Relaxed crystal structures

BeIn2S4 (I-42m), relaxed in r2SCAN+rVV10:
{"group": "I-42m", "cell": {"a": 5.595, "c": 10.031}, "sites": [["Be", "2a", 0, 0, 0], ["In", "4d", 0, 0.5, 0.25], ["S", "8i", 0.2334, 0.2334, 0.1031]]}

Be2TeS (I-42d), relaxed in r2SCAN+rVV10:
{"group": "I-42d", "cell": {"a": 5.258, "c": 10.478}, "sites": [["Be", "8d", 0.2973, 0.25, 0.125], ["Te", "4a", 0, 0, 0], ["S", "4b", 0, 0, 0.5]]}
